Relaxed structures: Fm-3m BaS(100) on Imma Ca3GeO(121)

6 cells of BaS(100) on 2 of Ca3GeO(121), with [011] along [10-1]; the film is strained by +4.2% and −1.9% in the plane and −0.2% along its normal. The learned potential PET-MAD placed the film on the substrate, for up to three pairs of terminations. DFT then relaxed up to 6 Å on each side of the interface, with the rest of the substrate held and the rest of the film rigid, and the same atoms of each slab alone.

The interface (36 Ba, 84 Ca, 28 Ge, 28 O and 36 S atoms), relaxed in r2SCAN+rVV10:
212
Lattice="-0.0313 9.4113 0 -13.2923 0 0 0 0 56" pbc="T T F"
Ca -10.996 4.643 7.566
Ca -4.349 4.643 7.566
Ca -8.916 9.365 7.564
Ca -2.27 9.365 7.564
Ca -6.714 6.981 8.711
Ca -0.068 6.981 8.711
Ca -13.185 2.274 8.79
Ca -6.539 2.274 8.79
O -12.976 4.644 8.757
O -6.33 4.644 8.757
O -6.939 9.334 8.752
O -0.293 9.334 8.752
Ge -9.955 2.275 8.917
Ge -3.309 2.275 8.917
Ge -9.929 6.976 8.939
Ge -3.283 6.976 8.939
Ca -8.372 4.598 10.19
Ca -1.726 4.598 10.19
Ca -11.525 9.238 10.188
Ca -4.879 9.238 10.188
Ca -11.734 4.779 10.674
Ca -5.088 4.779 10.674
Ca -8.163 9.374 10.68
Ca -1.517 9.374 10.68
Ca -10.072 2.295 12
Ca -3.426 2.295 12
Ge -13.255 2.292 12.096
Ge -6.609 2.292 12.096
O -9.916 4.636 12.121
O -3.269 4.636 12.121
Ge -13.275 7.008 12.101
Ge -6.629 7.008 12.101
O -9.99 9.364 12.122
O -3.344 9.364 12.122
Ca -9.823 7.001 12.19
Ca -3.177 7.001 12.19
Ca -8.14 4.454 13.607
Ca -1.494 4.454 13.607
Ca -11.768 9.361 13.604
Ca -5.122 9.361 13.604
Ca -8.412 0.153 13.892
Ca -1.766 0.153 13.892
Ca -11.462 4.657 13.895
Ca -4.816 4.657 13.895
Ca -6.78 7.014 15.266
Ca -0.134 7.014 15.266
Ge -9.947 2.315 15.416
Ge -3.3 2.315 15.416
O -13.273 4.662 15.411
O -6.627 4.662 15.411
Ge -9.953 7.008 15.407
Ge -3.307 7.008 15.407
O -13.289 9.367 15.411
O -6.643 9.367 15.411
Ca -13.12 2.309 15.557
Ca -6.474 2.309 15.557
Ca -8.438 4.667 16.927
Ca -1.792 4.667 16.927
Ca -11.488 9.17 16.93
Ca -4.842 9.17 16.93
Ca -11.759 4.869 17.215
Ca -5.113 4.869 17.215
Ca -8.164 9.373 17.218
Ca -1.517 9.373 17.218
Ca -10.096 2.319 18.589
Ca -3.45 2.319 18.589
Ge -13.27 2.313 18.73
Ge -6.623 2.313 18.73
O -9.959 4.673 18.734
O -3.312 4.673 18.734
Ge -13.294 7.032 18.739
Ge -6.648 7.032 18.739
O -9.974 9.378 18.734
O -3.328 9.378 18.734
Ca -9.822 7.026 18.88
Ca -3.175 7.026 18.88
Ca -8.158 4.476 20.253
Ca -1.512 4.476 20.253
Ca -11.785 9.383 20.251
Ca -5.139 9.383 20.251
Ca -8.43 0.175 20.538
Ca -1.783 0.175 20.538
Ca -11.48 4.679 20.541
Ca -4.833 4.679 20.541
Ca -6.797 7.036 21.912
Ca -0.151 7.036 21.912
Ge -9.964 2.337 22.062
Ge -3.318 2.337 22.062
O -13.29 4.684 22.057
O -6.644 4.684 22.057
Ge -9.971 7.03 22.053
Ge -3.325 7.03 22.053
O -13.306 9.389 22.057
O -6.66 9.389 22.057
Ca -13.138 2.331 22.203
Ca -6.492 2.331 22.203
Ca -8.455 4.689 23.574
Ca -1.809 4.689 23.574
Ca -11.505 9.192 23.576
Ca -4.859 9.192 23.576
Ca -11.777 4.891 23.861
Ca -5.131 4.891 23.861
Ca -8.181 9.395 23.864
Ca -1.535 9.395 23.864
Ca -10.072 2.343 25.267
Ca -3.423 2.344 25.303
O -10.003 4.707 25.343
O -9.96 9.391 25.343
Ge -13.283 2.342 25.364
Ge -6.646 2.348 25.366
O -3.353 4.708 25.363
Ge -13.306 7.06 25.372
Ge -6.672 7.056 25.37
O -3.319 9.391 25.361
Ca -9.869 7.049 25.463
Ca -3.221 7.05 25.505
Ca -8.177 4.593 26.792
Ca -1.505 4.595 26.778
Ca -11.789 9.401 26.791
Ca -5.168 9.402 26.773
Ca -8.399 0.083 27.28
Ca -1.774 0.077 27.34
Ca -11.537 4.718 27.276
Ca -4.862 4.72 27.338
O -13.013 0.006 28.637
O -6.442 0.006 28.606
Ge -9.983 2.358 28.552
Ge -3.333 2.358 28.631
O -6.918 4.7 28.637
O -0.197 4.698 28.603
Ca -6.728 7.027 28.585
Ge -9.971 7.063 28.575
Ge -3.318 7.062 28.641
Ca -0.044 7.099 28.605
Ca -13.225 2.319 28.668
Ca -6.596 2.393 28.668
Ca -8.996 4.697 29.934
Ca -2.064 4.7 29.89
Ca -10.957 9.405 29.942
Ca -4.601 9.39 29.887
Ba -3.263 2.335 32.564
S -1.091 4.694 32.553
Ba -3.28 7.053 32.563
S -5.477 9.402 32.571
Ba -7.704 2.292 32.67
Ba -12.109 2.4 32.671
S -9.818 4.694 32.672
S -5.563 4.693 32.666
Ba -12.123 6.987 32.651
Ba -7.719 7.101 32.656
S -10.03 9.404 32.665
S -0.971 9.402 32.654
S -7.697 2.303 35.77
S -3.259 2.341 35.759
S -12.117 2.385 35.772
Ba -9.885 4.698 35.813
Ba -5.481 4.696 35.759
Ba -1.082 4.697 35.794
S -12.132 7.006 35.764
S -7.713 7.09 35.765
S -3.275 7.051 35.76
Ba -9.96 9.399 35.807
Ba -5.473 9.401 35.8
Ba -1.067 9.4 35.756
Ba -12.121 2.343 38.965
Ba -7.691 2.343 38.965
Ba -3.26 2.343 38.965
S -9.914 4.696 38.965
S -5.483 4.696 38.965
S -1.052 4.696 38.965
Ba -12.137 7.049 38.965
Ba -7.706 7.049 38.965
Ba -3.275 7.049 38.965
S -9.929 9.402 38.965
S -5.499 9.402 38.965
S -1.068 9.402 38.965
S -12.121 2.343 42.153
S -7.691 2.343 42.153
S -3.26 2.343 42.153
Ba -9.914 4.696 42.153
Ba -5.483 4.696 42.153
Ba -1.052 4.696 42.153
S -12.137 7.049 42.153
S -7.706 7.049 42.153
S -3.275 7.049 42.153
Ba -9.929 9.402 42.153
Ba -5.499 9.402 42.153
Ba -1.068 9.402 42.153
Ba -12.117 2.347 45.349
Ba -7.686 2.347 45.349
Ba -3.255 2.347 45.349
Ba -12.132 7.053 45.349
Ba -7.702 7.053 45.349
Ba -3.271 7.053 45.349
S -9.913 4.701 45.355
S -5.482 4.701 45.355
S -1.052 4.701 45.355
S -9.929 9.407 45.355
S -5.498 9.407 45.355
S -1.067 9.407 45.355
S -12.118 2.345 48.465
S -7.687 2.345 48.465
S -3.257 2.345 48.465
Ba -9.909 4.696 48.462
Ba -5.478 4.696 48.462
Ba -1.047 4.696 48.462
S -12.134 7.051 48.465
S -7.703 7.051 48.465
S -3.272 7.051 48.465
Ba -9.925 9.402 48.462
Ba -5.494 9.402 48.462
Ba -1.063 9.402 48.462

The strained slab of Fm-3m BaS(100) alone (36 Ba and 36 S atoms), relaxed in r2SCAN+rVV10:
72
Lattice="-0.0313 9.4113 0 -13.2923 0 0 0 0 30.24" pbc="T T F"
Ba -12.107 2.337 7.213
Ba -7.677 2.339 7.21
Ba -3.245 2.336 7.211
S -9.903 4.696 7.211
S -5.47 4.696 7.212
S -1.041 4.696 7.211
Ba -12.123 7.043 7.209
Ba -7.691 7.046 7.211
Ba -3.26 7.044 7.209
S -9.917 9.404 7.211
S -5.486 9.401 7.212
S -1.054 9.399 7.21
S -12.118 2.344 10.324
S -7.687 2.345 10.322
S -3.257 2.347 10.323
Ba -9.906 4.696 10.329
Ba -5.472 4.693 10.329
Ba -1.044 4.696 10.328
S -12.132 7.05 10.324
S -7.701 7.049 10.323
S -3.272 7.053 10.324
Ba -9.923 9.4 10.328
Ba -5.495 9.399 10.329
Ba -1.065 9.402 10.331
Ba -12.117 2.34 13.531
Ba -7.687 2.34 13.531
Ba -3.256 2.34 13.531
S -9.91 4.693 13.531
S -5.479 4.693 13.531
S -1.048 4.693 13.531
Ba -12.133 7.046 13.531
Ba -7.702 7.046 13.531
Ba -3.272 7.046 13.531
S -9.925 9.399 13.531
S -5.495 9.399 13.531
S -1.064 9.399 13.531
S -12.117 2.34 16.718
S -7.687 2.34 16.718
S -3.256 2.34 16.718
Ba -9.91 4.693 16.718
Ba -5.479 4.693 16.718
Ba -1.048 4.693 16.718
S -12.133 7.046 16.718
S -7.702 7.046 16.718
S -3.272 7.046 16.718
Ba -9.925 9.399 16.718
Ba -5.495 9.399 16.718
Ba -1.064 9.399 16.718
Ba -12.113 2.344 19.914
Ba -7.682 2.344 19.914
Ba -3.252 2.344 19.914
S -9.909 4.698 19.921
S -5.479 4.698 19.921
S -1.048 4.698 19.921
Ba -12.129 7.05 19.914
Ba -7.698 7.05 19.914
Ba -3.267 7.05 19.914
S -9.925 9.404 19.921
S -5.494 9.404 19.921
S -1.064 9.404 19.921
S -12.114 2.342 23.031
S -7.684 2.342 23.031
S -3.253 2.342 23.031
Ba -9.905 4.693 23.028
Ba -5.474 4.693 23.028
Ba -1.044 4.693 23.028
S -12.13 7.048 23.031
S -7.699 7.048 23.031
S -3.268 7.048 23.031
Ba -9.921 9.398 23.028
Ba -5.49 9.398 23.028
Ba -1.059 9.398 23.028

The interface (36 Ba, 84 Ca, 28 Ge, 28 O and 36 S atoms), relaxed in r2SCAN+rVV10:
212
Lattice="-0.0313 9.4113 0 -13.2923 0 0 0 0 56" pbc="T T F"
Ca -8.967 4.63 7.537
Ca -2.321 4.63 7.537
Ca -10.93 9.367 7.543
Ca -4.284 9.367 7.543
Ca -6.714 7.018 8.647
Ca -0.067 7.018 8.647
O -6.958 4.663 8.708
O -0.312 4.663 8.708
O -12.948 9.347 8.713
O -6.302 9.347 8.713
Ca -13.176 2.31 8.758
Ca -6.53 2.31 8.758
Ge -9.945 2.308 8.965
Ge -3.299 2.308 8.965
Ge -9.925 7.012 8.974
Ge -3.279 7.012 8.974
Ca -11.594 4.777 10.348
Ca -4.948 4.777 10.348
Ca -8.298 9.402 10.355
Ca -1.651 9.402 10.355
Ca -8.239 4.633 10.567
Ca -1.593 4.633 10.567
Ca -11.653 9.182 10.561
Ca -5.007 9.182 10.561
Ca -10.085 2.303 12.039
Ca -3.439 2.303 12.039
Ge -13.266 2.267 12.112
Ge -6.62 2.267 12.112
Ge -13.264 6.973 12.119
Ge -6.618 6.973 12.119
O -9.941 4.644 12.159
O -3.295 4.644 12.159
Ca -9.813 7.009 12.248
Ca -3.167 7.009 12.248
O -9.965 9.364 12.161
O -3.319 9.364 12.161
Ca -8.14 4.454 13.643
Ca -1.494 4.454 13.643
Ca -11.768 9.361 13.641
Ca -5.122 9.361 13.641
Ca -8.412 0.153 13.928
Ca -1.766 0.153 13.928
Ca -11.462 4.657 13.931
Ca -4.816 4.657 13.931
Ca -6.78 7.014 15.302
Ca -0.134 7.014 15.302
O -13.273 4.662 15.447
O -6.627 4.662 15.447
Ge -9.953 7.008 15.443
Ge -3.307 7.008 15.443
O -13.289 9.367 15.447
O -6.643 9.367 15.447
Ge -9.947 2.315 15.452
Ge -3.3 2.315 15.452
Ca -13.12 2.309 15.593
Ca -6.474 2.309 15.593
Ca -8.438 4.667 16.964
Ca -1.792 4.667 16.964
Ca -11.488 9.17 16.966
Ca -4.842 9.17 16.966
Ca -11.759 4.869 17.252
Ca -5.113 4.869 17.252
Ca -8.164 9.373 17.254
Ca -1.517 9.373 17.254
Ca -10.096 2.319 18.625
Ca -3.45 2.319 18.625
Ge -13.27 2.313 18.766
Ge -6.623 2.313 18.766
O -9.959 4.673 18.77
O -3.312 4.673 18.77
Ge -13.294 7.032 18.775
Ge -6.648 7.032 18.775
O -9.974 9.378 18.77
O -3.328 9.378 18.77
Ca -9.822 7.026 18.916
Ca -3.175 7.026 18.916
Ca -8.158 4.476 20.29
Ca -1.512 4.476 20.29
Ca -11.785 9.383 20.287
Ca -5.139 9.383 20.287
Ca -8.43 0.175 20.575
Ca -1.783 0.175 20.575
Ca -11.48 4.679 20.577
Ca -4.833 4.679 20.577
Ca -6.797 7.036 21.948
Ca -0.151 7.036 21.948
Ge -9.964 2.337 22.098
Ge -3.318 2.337 22.098
O -13.29 4.684 22.093
O -6.644 4.684 22.093
Ge -9.971 7.03 22.089
Ge -3.325 7.03 22.089
O -13.306 9.389 22.093
O -6.66 9.389 22.093
Ca -13.138 2.331 22.239
Ca -6.492 2.331 22.239
Ca -8.455 4.689 23.61
Ca -1.809 4.689 23.61
Ca -11.505 9.192 23.612
Ca -4.859 9.192 23.612
Ca -11.777 4.891 23.898
Ca -5.131 4.891 23.898
Ca -8.181 9.395 23.9
Ca -1.535 9.395 23.9
Ca -10.062 2.339 25.318
Ca -3.464 2.335 25.302
Ge -13.293 2.372 25.433
Ge -6.658 2.368 25.415
O -9.979 4.705 25.378
O -3.33 4.699 25.389
Ge -13.31 7.072 25.438
Ge -6.649 7.076 25.433
O -9.989 9.387 25.388
O -3.34 9.393 25.377
Ca -9.821 7.04 25.514
Ca -3.242 7.045 25.527
Ca -8.258 0.123 27.01
Ca -1.626 0.133 26.959
Ca -11.671 4.718 26.954
Ca -5.038 4.682 27.005
Ca -8.292 4.596 27.245
Ca -1.701 4.58 27.21
Ca -11.623 9.352 27.207
Ca -5.035 9.39 27.235
Ge -9.969 2.345 28.64
Ge -3.36 2.345 28.63
Ca -0.108 7.038 28.619
Ge -9.946 7.053 28.629
Ge -3.351 7.053 28.639
O -6.884 0 28.717
Ca -13.196 2.33 28.689
O -13.049 4.688 28.719
O -6.41 4.683 28.717
O -0.276 9.405 28.718
Ca -6.708 7.041 28.793
Ca -6.592 2.336 28.907
Ca -2.227 0.006 29.972
Ca -11.067 4.731 29.972
Ca -4.309 4.719 30.089
Ca -9 9.406 30.086
S -6.833 0.034 32.476
S -6.457 4.719 32.479
Ba -8.884 2.483 32.648
Ba -4.436 7.192 32.643
S -10.94 0.014 32.656
S -2.131 0.023 32.737
Ba -4.411 2.265 32.668
Ba -13.297 2.384 32.682
S -11.16 4.732 32.738
S -2.35 4.728 32.652
Ba -8.883 6.968 32.66
Ba -13.301 7.09 32.665
Ba -11.04 0.025 35.777
Ba -6.68 0.026 35.776
S -4.441 2.335 35.791
S -13.292 2.379 35.77
S -8.85 2.421 35.783
Ba -6.611 4.729 35.776
Ba -2.25 4.736 35.776
S -8.861 7.04 35.787
S -13.306 7.084 35.767
S -4.461 7.127 35.78
Ba -2.197 0.022 35.869
Ba -11.093 4.732 35.868
S -11.068 0.026 38.982
S -6.637 0.026 38.982
S -2.207 0.026 38.982
Ba -13.291 2.379 38.982
Ba -8.861 2.379 38.982
Ba -4.43 2.379 38.982
S -11.084 4.731 38.982
S -6.653 4.731 38.982
S -2.222 4.731 38.982
Ba -13.307 7.084 38.982
Ba -8.876 7.084 38.982
Ba -4.446 7.084 38.982
Ba -11.068 0.026 42.169
Ba -6.637 0.026 42.169
Ba -2.207 0.026 42.169
S -13.291 2.379 42.169
S -8.861 2.379 42.169
S -4.43 2.379 42.169
Ba -11.084 4.731 42.169
Ba -6.653 4.731 42.169
Ba -2.222 4.731 42.169
S -13.307 7.084 42.169
S -8.876 7.084 42.169
S -4.446 7.084 42.169
S -11.068 0.031 45.372
S -6.637 0.031 45.372
S -2.206 0.031 45.372
Ba -13.287 2.382 45.365
Ba -8.856 2.382 45.365
Ba -4.425 2.382 45.365
S -11.083 4.737 45.372
S -6.653 4.737 45.372
S -2.222 4.737 45.372
Ba -13.303 7.088 45.365
Ba -8.872 7.088 45.365
Ba -4.441 7.088 45.365
Ba -11.063 0.026 48.479
Ba -6.633 0.026 48.479
Ba -2.202 0.026 48.479
S -13.288 2.381 48.482
S -8.858 2.381 48.482
S -4.427 2.381 48.482
Ba -11.079 4.731 48.479
Ba -6.648 4.731 48.479
Ba -2.217 4.731 48.479
S -13.304 7.086 48.482
S -8.873 7.086 48.482
S -4.443 7.086 48.482
